Relaxed structures: Hg0.6875Cd0.3125Te/Hg0.1875Cd0.8125Te on CdTe(001)

Each layer is strained to the substrate's lattice, and an alloy is one quasirandom cell.

A superlattice of the two layers (Cd26Hg22Te48), relaxed in r2SCAN:
96
Lattice="9.232 0 0 0 9.232 0 0 0 39.2141" pbc="T T T"
Hg -0.001 0 0.815
Cd 4.615 0 0.819
Hg 0 4.616 0.815
Hg 4.617 4.616 0.818
Te 2.309 0 2.45
Te 6.922 0 2.451
Te 2.307 4.615 2.453
Te 6.926 4.615 2.453
Hg 2.308 2.307 4.09
Hg 6.924 2.307 4.091
Hg 2.308 6.924 4.088
Hg 6.924 6.924 4.089
Te 0 2.308 5.726
Te 4.616 2.309 5.73
Te 0 6.924 5.724
Te 4.616 6.92 5.729
Hg -0.001 0 7.361
Hg 0 4.616 7.361
Cd 4.617 4.614 7.361
Hg 4.617 9.231 7.363
Te 6.925 0 9.005
Te 2.313 4.62 8.996
Te 6.919 4.616 9
Te 2.307 9.228 9
Hg 2.31 2.308 10.631
Cd 6.924 2.311 10.629
Cd 2.309 6.921 10.633
Cd 6.923 6.922 10.631
Te 4.622 2.304 12.268
Te 9.229 2.309 12.261
Te 0 6.924 12.257
Te 4.616 6.93 12.262
Hg -0.001 0 13.9
Hg 0 4.617 13.9
Hg 4.617 4.617 13.902
Cd 4.615 9.231 13.902
Te 2.31 0 15.533
Te 6.921 0.001 15.534
Te 2.307 4.616 15.535
Te 6.926 4.617 15.537
Hg 2.308 2.308 17.171
Hg 6.924 2.308 17.173
Hg 2.308 6.925 17.171
Hg 6.924 6.925 17.173
Te 0 2.311 18.809
Te 4.615 2.308 18.814
Te 0 6.921 18.809
Te 4.615 6.924 18.814
Hg 0 0 20.441
Cd 4.616 0 20.439
Cd 0 4.616 20.443
Cd 4.616 4.616 20.441
Te 2.314 0 22.079
Te 6.918 0 22.079
Te 2.308 4.616 22.073
Te 6.924 4.616 22.073
Cd 2.311 2.31 23.706
Cd 6.921 2.31 23.706
Cd 2.311 6.922 23.706
Cd 6.921 6.922 23.706
Te 0 2.308 25.33
Te 4.616 2.308 25.339
Te 0 6.924 25.33
Te 4.616 6.924 25.339
Hg 0 0 26.971
Cd 4.616 0 26.969
Hg 0 4.616 26.97
Cd 4.616 4.616 26.969
Te 2.313 0 28.607
Te 6.918 0 28.607
Te 2.313 4.616 28.607
Te 6.919 4.616 28.607
Cd 2.308 2.307 30.236
Cd 6.924 2.307 30.236
Cd 2.308 6.925 30.236
Cd 6.924 6.925 30.236
Te 0 2.314 31.863
Te 4.616 2.308 31.868
Te 0 6.918 31.863
Te 4.616 6.924 31.868
Hg 0 0 33.499
Cd 4.616 0 33.498
Cd 0 4.616 33.502
Cd 4.616 4.616 33.501
Te 2.314 0 35.136
Te 6.918 0 35.136
Te 2.308 4.616 35.132
Te 6.924 4.616 35.132
Cd 2.31 2.31 36.764
Cd 6.922 2.31 36.764
Cd 2.31 6.922 36.763
Cd 6.922 6.922 36.763
Te 0 2.308 38.388
Te 4.616 2.302 38.395
Te 0 6.924 38.388
Te 4.616 6.93 38.395
